Relaxed structures from a DFT study of Si on Se's site in free-standing monolayer 2H-WSe2

They can include metastable forms and reference structures, such as a clean host or a free molecule. Learned potentials proposed many of the starting structures, and made any amorphous part.

A slab (Se71SiW36, charge -1, net moment 1 μB), relaxed in HSE06:
108
Lattice="19.7233 0 0 -9.8616 17.0809 0 0 0 19" pbc="T T F"
Se 0.001 1.897 7.833
Se 3.313 1.882 7.82
Se 6.583 1.894 7.85
Se 13.141 1.894 7.85
Se 16.412 1.882 7.82
Se 4.932 4.745 7.85
Se 14.792 4.745 7.85
Se -1.642 4.773 7.82
Se 1.643 4.774 7.82
Se -3.288 7.6 7.85
Se 0.001 7.604 7.847
Se 3.289 7.6 7.85
Se -6.567 13.279 7.85
Se 6.568 13.279 7.85
Se 9.862 13.284 7.85
Se -8.192 16.118 7.82
Se -4.919 16.125 7.847
Se 4.92 16.125 7.847
Se 8.193 16.118 7.82
Se 9.862 1.896 7.858
Se 8.219 4.743 7.857
Se 11.505 4.743 7.857
Se 6.575 7.592 7.857
Se 9.862 7.591 7.859
Se 13.15 7.592 7.857
Se -4.929 10.439 7.858
Se -1.643 10.443 7.855
Se 1.644 10.443 7.855
Se 4.93 10.439 7.858
Se 8.217 10.438 7.857
Se 11.507 10.438 7.857
Se -3.282 13.283 7.855
Se 0.001 13.285 7.858
Se 3.283 13.283 7.855
Se -1.639 16.129 7.855
Se 1.64 16.129 7.855
W 4.933 2.838 9.501
W 8.218 2.844 9.517
W 11.506 2.844 9.517
W 14.792 2.838 9.501
W 1.671 2.862 9.468
W 18.054 2.862 9.468
W -3.28 5.699 9.501
W 0.001 5.7 9.495
W 3.281 5.699 9.501
W 6.574 5.693 9.514
W 9.862 5.692 9.518
W 13.15 5.693 9.514
W -4.929 8.541 9.517
W -1.644 8.545 9.512
W 1.645 8.545 9.513
W 4.93 8.541 9.517
W 8.217 8.541 9.518
W 11.507 8.541 9.518
W -6.572 11.388 9.517
W -3.285 11.388 9.518
W 0.001 11.388 9.519
W 3.286 11.388 9.518
W 6.573 11.388 9.517
W 9.862 11.388 9.514
W -8.21 14.236 9.501
W -4.926 14.23 9.512
W -1.642 14.233 9.519
W 1.643 14.233 9.519
W 4.927 14.23 9.513
W 8.211 14.237 9.501
W 9.862 17.05 9.468
W -6.568 17.077 9.495
W -3.282 17.078 9.512
W 0.001 17.078 9.518
W 3.283 17.078 9.513
W 6.569 17.077 9.495
Si 0 1.897 10.996
Se 3.267 1.895 11.156
Se 6.568 1.896 11.173
Se 9.862 1.897 11.178
Se 13.157 1.896 11.173
Se 16.457 1.895 11.156
Se -1.63 4.728 11.156
Se 1.631 4.728 11.156
Se 4.921 4.738 11.163
Se 8.215 4.743 11.177
Se 11.509 4.743 11.177
Se 14.804 4.738 11.163
Se -3.282 7.585 11.173
Se 0.001 7.586 11.167
Se 3.283 7.585 11.173
Se 6.572 7.589 11.177
Se 9.862 7.591 11.178
Se 13.152 7.589 11.177
Se -4.93 10.438 11.178
Se -1.642 10.437 11.179
Se 1.644 10.437 11.179
Se 4.931 10.438 11.178
Se 8.219 10.441 11.177
Se 11.505 10.441 11.177
Se -6.576 13.292 11.173
Se -3.287 13.286 11.179
Se 0.001 13.285 11.18
Se 3.288 13.286 11.179
Se 6.578 13.292 11.173
Se 9.862 13.297 11.163
Se -4.934 16.134 11.166
Se -1.644 16.132 11.179
Se 1.645 16.132 11.179
Se 4.935 16.134 11.167
Se -8.225 16.151 11.156
Se 8.227 16.151 11.156

A slab (Se71SiW36, charge -2), relaxed in HSE06:
108
Lattice="19.7233 0 0 -9.8616 17.0809 0 0 0 19" pbc="T T F"
Se 0 1.898 7.781
Se 3.297 1.887 7.838
Se 16.427 1.887 7.838
Se -1.639 4.758 7.838
Se 1.639 4.758 7.838
Se -8.204 16.129 7.838
Se 8.204 16.129 7.838
Se 6.579 1.892 7.866
Se 9.862 1.895 7.876
Se 13.145 1.892 7.866
Se 4.931 4.745 7.861
Se 8.218 4.742 7.876
Se 11.505 4.742 7.876
Se 14.792 4.745 7.861
Se -3.284 7.598 7.866
Se 0 7.601 7.86
Se 3.285 7.598 7.866
Se 6.573 7.593 7.876
Se 9.862 7.591 7.879
Se 13.151 7.593 7.876
Se -4.928 10.44 7.876
Se -1.642 10.443 7.874
Se 1.642 10.443 7.874
Se 4.928 10.44 7.876
Se 8.216 10.439 7.876
Se 11.508 10.439 7.876
Se -6.567 13.284 7.866
Se -3.282 13.284 7.874
Se 0 13.285 7.877
Se 3.282 13.284 7.874
Se 6.567 13.284 7.866
Se 9.862 13.285 7.861
Se -4.923 16.127 7.86
Se -1.64 16.128 7.874
Se 1.64 16.128 7.874
Se 4.923 16.127 7.86
W 0 0.04 9.476
W 3.289 -0.001 9.505
W 16.434 -0.001 9.505
W -1.609 2.827 9.476
W 1.609 2.826 9.476
W 4.928 2.842 9.512
W 8.216 2.842 9.534
W 11.508 2.842 9.534
W 14.796 2.842 9.513
W -3.281 5.693 9.513
W 0 5.696 9.505
W 3.282 5.693 9.512
W 6.57 5.691 9.53
W 9.862 5.691 9.537
W 13.153 5.691 9.53
W -4.925 8.541 9.534
W -1.64 8.543 9.528
W 1.641 8.543 9.528
W 4.926 8.541 9.534
W 8.216 8.541 9.537
W 11.507 8.541 9.537
W -6.571 11.392 9.534
W -3.285 11.389 9.537
W 0 11.389 9.538
W 3.285 11.389 9.537
W 6.571 11.391 9.534
W 9.862 11.392 9.53
W -8.216 14.239 9.513
W -4.927 14.236 9.528
W -1.642 14.233 9.538
W 1.642 14.233 9.538
W 4.927 14.236 9.528
W 8.216 14.239 9.513
W -3.287 17.077 9.528
W 0 17.078 9.537
W 3.287 17.077 9.528
Si 0 1.898 11.219
Se 3.237 1.903 11.159
Se 6.557 1.896 11.186
Se 9.862 1.897 11.195
Se 13.167 1.896 11.187
Se 16.487 1.903 11.159
Se -1.622 4.698 11.159
Se 1.623 4.698 11.158
Se 4.912 4.734 11.176
Se 8.212 4.741 11.193
Se 11.512 4.741 11.193
Se 14.811 4.734 11.176
Se -3.277 7.577 11.187
Se 0 7.575 11.182
Se 3.277 7.577 11.186
Se 6.569 7.588 11.193
Se 9.862 7.591 11.196
Se 13.155 7.588 11.193
Se -4.93 10.439 11.195
Se -1.643 10.434 11.196
Se 1.643 10.434 11.196
Se 4.93 10.439 11.195
Se 8.218 10.445 11.193
Se 11.505 10.445 11.193
Se -6.582 13.301 11.186
Se -3.29 13.288 11.196
Se 0 13.285 11.2
Se 3.291 13.288 11.196
Se 6.582 13.301 11.187
Se 9.862 13.306 11.176
Se -4.945 16.14 11.182
Se -1.648 16.133 11.196
Se 1.648 16.133 11.196
Se 4.946 16.14 11.182
Se -8.248 16.174 11.158
Se 8.248 16.173 11.159

A slab (Se71SiW36, charge +1, net moment 3 μB), relaxed in rev-vdW-DF2:
108
Lattice="19.8263 0 0 -9.9132 17.1701 0 0 0 19" pbc="T T F"
Se 0 1.908 7.794
Se 3.322 1.903 7.808
Se 6.616 1.907 7.834
Se 9.913 1.907 7.84
Se 13.21 1.907 7.835
Se 16.505 1.903 7.809
Se -1.657 4.787 7.81
Se 1.656 4.786 7.811
Se 4.962 4.773 7.834
Se 8.263 4.77 7.838
Se 11.563 4.77 7.838
Se 14.865 4.773 7.835
Se -3.307 7.638 7.835
Se 0 7.638 7.836
Se 3.307 7.638 7.835
Se 6.611 7.633 7.838
Se 9.913 7.631 7.84
Se 13.216 7.634 7.839
Se -4.956 10.493 7.84
Se -1.652 10.495 7.837
Se 1.653 10.496 7.837
Se 4.956 10.493 7.84
Se 8.26 10.491 7.838
Se 11.566 10.491 7.838
Se -6.604 13.349 7.835
Se 6.604 13.349 7.834
Se 9.914 13.349 7.834
Se -3.301 13.353 7.836
Se 0 13.354 7.841
Se 3.302 13.353 7.836
Se -8.248 16.204 7.809
Se -4.95 16.212 7.835
Se -1.65 16.215 7.836
Se 1.65 16.215 7.836
Se 4.95 16.212 7.835
Se 8.249 16.204 7.81
W 0.002 0.001 9.479
W 3.298 0.006 9.504
W 6.614 0.001 9.518
W 13.213 0 9.518
W 16.528 0.004 9.504
W -1.652 2.861 9.48
W 1.653 2.859 9.479
W 4.957 2.859 9.51
W 8.261 2.862 9.521
W 11.565 2.862 9.521
W 14.869 2.859 9.511
W -3.303 5.725 9.511
W -0.001 5.716 9.505
W 3.303 5.725 9.511
W 6.612 5.725 9.519
W 9.913 5.724 9.522
W 13.215 5.725 9.519
W -4.957 8.585 9.522
W -1.655 8.589 9.519
W 1.655 8.589 9.519
W 4.958 8.586 9.522
W 8.262 8.585 9.522
W 11.565 8.585 9.522
W -6.609 11.446 9.522
W -3.302 11.448 9.522
W 0 11.445 9.522
W 3.304 11.448 9.522
W 6.609 11.446 9.522
W 9.913 11.444 9.519
W -8.258 14.31 9.51
W -4.953 14.304 9.518
W -1.653 14.309 9.521
W 1.653 14.309 9.521
W 4.955 14.304 9.518
W 8.259 14.309 9.511
W 0 17.168 9.521
Si -0.001 1.909 11.088
Se 3.288 1.907 11.186
Se 6.605 1.907 11.2
Se 9.913 1.907 11.204
Se 13.221 1.908 11.2
Se 16.538 1.907 11.187
Se -1.643 4.755 11.187
Se 1.643 4.754 11.186
Se 4.954 4.768 11.194
Se 8.26 4.769 11.204
Se 11.566 4.77 11.204
Se 14.872 4.768 11.195
Se -3.302 7.628 11.201
Se 0 7.623 11.193
Se 3.303 7.628 11.201
Se 6.609 7.631 11.204
Se 9.913 7.631 11.206
Se 13.218 7.631 11.204
Se -4.956 10.493 11.204
Se -1.651 10.492 11.205
Se 1.652 10.493 11.205
Se 4.956 10.493 11.204
Se 8.261 10.494 11.205
Se 11.565 10.494 11.205
Se -6.61 13.358 11.2
Se -3.304 13.355 11.205
Se 0 13.355 11.203
Se 3.304 13.356 11.205
Se 6.611 13.358 11.201
Se 9.913 13.358 11.195
Se -8.268 16.233 11.185
Se -4.964 16.221 11.192
Se -1.653 16.216 11.205
Se 1.653 16.216 11.205
Se 4.964 16.22 11.193
Se 8.27 16.232 11.185

A slab (Se71SiW36), relaxed in rev-vdW-DF2:
108
Lattice="19.8263 0 0 -9.9132 17.1701 0 0 0 19" pbc="T T F"
Se 3.356 1.894 7.795
Se 6.629 1.905 7.825
Se 9.913 1.906 7.834
Se 13.197 1.905 7.824
Se 16.471 1.893 7.794
Se -1.665 4.822 7.794
Se 1.665 4.822 7.795
Se 4.962 4.773 7.84
Se 8.264 4.77 7.83
Se 11.562 4.77 7.83
Se 14.864 4.773 7.839
Se 0 7.643 7.84
Se 6.611 7.633 7.83
Se 9.913 7.631 7.834
Se 13.215 7.634 7.83
Se -3.312 7.651 7.824
Se 3.313 7.65 7.824
Se -4.955 10.494 7.834
Se -1.652 10.499 7.829
Se 1.652 10.499 7.829
Se 4.955 10.494 7.834
Se 8.26 10.489 7.83
Se 11.566 10.49 7.83
Se -6.597 13.338 7.824
Se 6.596 13.338 7.824
Se 9.913 13.348 7.839
Se -3.299 13.352 7.829
Se 0 13.354 7.834
Se 3.299 13.352 7.829
Se -8.223 16.18 7.795
Se -4.947 16.211 7.84
Se -1.648 16.213 7.83
Se 1.647 16.213 7.829
Se 4.947 16.21 7.84
Se 8.223 16.179 7.794
Se 0 1.908 7.97
W 3.301 0.002 9.507
W 6.623 0.003 9.513
W 13.203 0.003 9.512
W 16.525 0.002 9.506
W 4.979 2.843 9.507
W 14.847 2.843 9.506
W 8.265 2.863 9.514
W 11.562 2.863 9.514
W 1.808 2.952 9.49
W 18.019 2.951 9.489
W 0 5.72 9.507
W 6.618 5.728 9.513
W 9.913 5.722 9.513
W 13.208 5.729 9.512
W -3.3 5.753 9.506
W 3.3 5.753 9.507
W -4.96 8.588 9.514
W -1.663 8.596 9.512
W 1.663 8.596 9.513
W 4.96 8.588 9.514
W 8.26 8.586 9.513
W 11.567 8.586 9.513
W -6.608 11.443 9.514
W -3.301 11.449 9.514
W 0 11.447 9.514
W 3.301 11.449 9.514
W 6.608 11.443 9.514
W 9.913 11.437 9.512
W -8.233 14.298 9.507
W -4.952 14.294 9.513
W -1.652 14.308 9.514
W 1.652 14.308 9.514
W 4.952 14.294 9.512
W 8.234 14.298 9.507
W 9.913 16.991 9.49
W 0 17.166 9.514
Si 0 1.908 10.678
Se 3.333 1.901 11.206
Se 6.623 1.906 11.2
Se 9.913 1.906 11.195
Se 13.204 1.906 11.2
Se 16.493 1.901 11.205
Se -1.661 4.798 11.205
Se 1.661 4.799 11.206
Se 4.96 4.772 11.18
Se 8.263 4.771 11.197
Se 11.564 4.771 11.196
Se 14.866 4.772 11.179
Se -3.31 7.644 11.2
Se 0 7.638 11.181
Se 3.31 7.644 11.2
Se 6.611 7.632 11.197
Se 9.913 7.631 11.193
Se 13.215 7.632 11.196
Se -4.955 10.494 11.194
Se -1.651 10.497 11.198
Se 1.651 10.497 11.198
Se 4.955 10.494 11.195
Se 8.261 10.49 11.196
Se 11.565 10.49 11.196
Se -6.6 13.343 11.2
Se 6.6 13.343 11.2
Se -3.301 13.353 11.198
Se 0 13.354 11.194
Se 3.301 13.354 11.198
Se 9.913 13.35 11.18
Se -8.24 16.195 11.206
Se -4.951 16.213 11.181
Se -1.649 16.213 11.198
Se 1.649 16.213 11.198
Se 4.951 16.213 11.181
Se 8.24 16.194 11.205

A slab (Se71SiW36, charge -1, net moment 1 μB), relaxed in rev-vdW-DF2:
108
Lattice="19.8263 0 0 -9.9132 17.1701 0 0 0 19" pbc="T T F"
Se 0.001 1.908 7.807
Se 3.328 1.893 7.799
Se 6.618 1.904 7.829
Se 9.914 1.906 7.839
Se 13.21 1.904 7.83
Se 16.499 1.893 7.8
Se -1.65 4.797 7.799
Se 1.65 4.798 7.799
Se 4.958 4.77 7.828
Se 8.262 4.769 7.837
Se 11.564 4.768 7.837
Se 14.869 4.769 7.829
Se -3.305 7.639 7.83
Se 0 7.646 7.825
Se 3.306 7.64 7.829
Se 6.609 7.633 7.837
Se 9.913 7.631 7.84
Se 13.218 7.632 7.837
Se -4.955 10.493 7.838
Se -1.651 10.498 7.836
Se 1.652 10.499 7.836
Se 4.955 10.494 7.838
Se 8.26 10.492 7.836
Se 11.566 10.492 7.837
Se -6.601 13.349 7.829
Se 6.602 13.349 7.83
Se -3.299 13.352 7.836
Se 0 13.354 7.84
Se 3.299 13.352 7.836
Se 9.913 13.354 7.828
Se -8.236 16.205 7.8
Se -4.943 16.209 7.825
Se -1.647 16.213 7.836
Se 1.647 16.213 7.837
Se 4.944 16.208 7.826
Se 8.235 16.204 7.799
W 1.675 2.874 9.468
W 4.958 2.854 9.499
W 8.261 2.86 9.517
W 11.566 2.859 9.517
W 14.869 2.853 9.5
W 18.153 2.874 9.469
W -3.298 5.727 9.499
W -0.001 5.733 9.493
W 3.298 5.728 9.499
W 6.608 5.723 9.513
W 9.913 5.722 9.519
W 13.219 5.723 9.514
W -4.954 8.585 9.517
W -1.652 8.59 9.512
W 1.653 8.59 9.512
W 4.955 8.586 9.517
W 8.26 8.586 9.519
W 11.567 8.586 9.519
W -6.607 11.448 9.516
W -3.302 11.448 9.519
W 0 11.447 9.52
W 3.303 11.448 9.519
W 6.607 11.448 9.517
W 9.913 11.449 9.513
W -8.253 14.312 9.499
W -4.952 14.306 9.512
W -1.651 14.308 9.52
W 1.651 14.308 9.52
W 4.952 14.305 9.512
W 8.254 14.312 9.499
W 9.913 17.144 9.468
W -6.6 17.167 9.493
W -3.3 17.168 9.512
W 0 17.168 9.52
W 3.3 17.167 9.513
W 6.601 17.166 9.493
Si 0.001 1.907 11.012
Se 3.284 1.905 11.173
Se 6.6 1.907 11.192
Se 9.913 1.907 11.199
Se 13.226 1.906 11.192
Se 16.544 1.904 11.174
Se -1.639 4.753 11.174
Se 1.639 4.754 11.173
Se 4.945 4.763 11.181
Se 8.257 4.768 11.197
Se 11.569 4.768 11.197
Se 14.881 4.763 11.181
Se -3.299 7.624 11.192
Se 0 7.627 11.186
Se 3.3 7.624 11.192
Se 6.606 7.629 11.197
Se 9.913 7.631 11.199
Se 13.221 7.629 11.197
Se -4.956 10.493 11.198
Se -1.652 10.491 11.199
Se 1.652 10.491 11.199
Se 4.957 10.493 11.199
Se 8.262 10.497 11.197
Se 11.565 10.497 11.197
Se -6.612 13.362 11.191
Se -3.306 13.355 11.199
Se 0 13.354 11.201
Se 3.306 13.355 11.2
Se 6.612 13.362 11.192
Se 9.914 13.368 11.181
Se -8.268 16.237 11.172
Se -4.96 16.218 11.186
Se -1.654 16.217 11.199
Se 1.653 16.216 11.2
Se 4.96 16.218 11.187
Se 8.268 16.236 11.173

A slab (Se71SiW36, charge -2), relaxed in rev-vdW-DF2:
108
Lattice="19.8263 0 0 -9.9132 17.1701 0 0 0 19" pbc="T T F"
Se 0.001 1.908 7.764
Se 3.312 1.899 7.826
Se 6.614 1.901 7.85
Se 13.213 1.901 7.849
Se 16.515 1.898 7.825
Se -1.647 4.78 7.825
Se 1.648 4.78 7.826
Se 4.957 4.77 7.844
Se 14.87 4.769 7.844
Se -3.301 7.638 7.848
Se 0 7.64 7.843
Se 3.301 7.638 7.849
Se -6.601 13.354 7.849
Se 6.601 13.354 7.849
Se 9.913 13.356 7.844
Se -8.249 16.216 7.826
Se -4.949 16.212 7.843
Se 4.949 16.212 7.843
Se 8.249 16.215 7.825
Se 9.913 1.904 7.86
Se 8.261 4.767 7.859
Se 11.565 4.767 7.859
Se 6.607 7.633 7.859
Se 9.913 7.631 7.861
Se 13.22 7.633 7.858
Se -4.954 10.495 7.859
Se -1.65 10.498 7.858
Se 1.651 10.498 7.858
Se 4.954 10.495 7.859
Se 8.258 10.494 7.858
Se 11.568 10.494 7.859
Se -3.299 13.353 7.858
Se 0 13.354 7.862
Se 3.299 13.354 7.858
Se -1.649 16.212 7.858
Se 1.648 16.212 7.858
W -0.001 0.048 9.487
W 3.308 0 9.511
W 16.52 -0.001 9.51
W -1.61 2.838 9.486
W 1.61 2.837 9.487
W 4.955 2.858 9.516
W 8.259 2.856 9.537
W 11.568 2.856 9.537
W 14.872 2.857 9.515
W -3.3 5.723 9.515
W 0 5.726 9.51
W 3.3 5.723 9.516
W 6.605 5.721 9.533
W 9.913 5.721 9.54
W 13.222 5.721 9.532
W -4.951 8.586 9.536
W -1.648 8.588 9.531
W 1.648 8.588 9.531
W 4.951 8.586 9.537
W 8.26 8.586 9.54
W 11.567 8.586 9.539
W -3.302 11.448 9.54
W 0 11.448 9.541
W 3.302 11.448 9.54
W -6.605 11.451 9.536
W 6.605 11.451 9.537
W 9.913 11.452 9.533
W -8.258 14.313 9.516
W -4.952 14.311 9.532
W -1.651 14.307 9.542
W 1.65 14.307 9.542
W 4.952 14.31 9.532
W 8.258 14.312 9.516
W -3.304 17.165 9.532
W 0 17.167 9.541
W 3.303 17.165 9.532
Si -0.001 1.908 11.236
Se 3.257 1.914 11.183
Se 6.593 1.906 11.21
Se 9.914 1.907 11.219
Se 13.234 1.905 11.21
Se 16.57 1.913 11.182
Se -1.633 4.726 11.182
Se 1.633 4.727 11.183
Se 4.939 4.76 11.2
Se 8.255 4.766 11.216
Se 11.572 4.766 11.216
Se 14.887 4.759 11.199
Se -3.294 7.618 11.209
Se 0 7.616 11.206
Se 3.294 7.618 11.209
Se 6.603 7.628 11.216
Se 9.913 7.631 11.219
Se 13.223 7.628 11.215
Se -4.956 10.493 11.218
Se -1.651 10.489 11.219
Se 1.651 10.489 11.219
Se 4.956 10.493 11.218
Se 8.261 10.5 11.216
Se 11.565 10.5 11.215
Se -6.615 13.37 11.21
Se -3.307 13.357 11.219
Se 0 13.354 11.223
Se 3.307 13.357 11.219
Se 6.615 13.37 11.21
Se 9.914 13.375 11.199
Se -4.97 16.224 11.207
Se -1.656 16.217 11.22
Se 1.656 16.217 11.22
Se 4.97 16.224 11.206
Se -8.289 16.256 11.182
Se 8.289 16.255 11.183
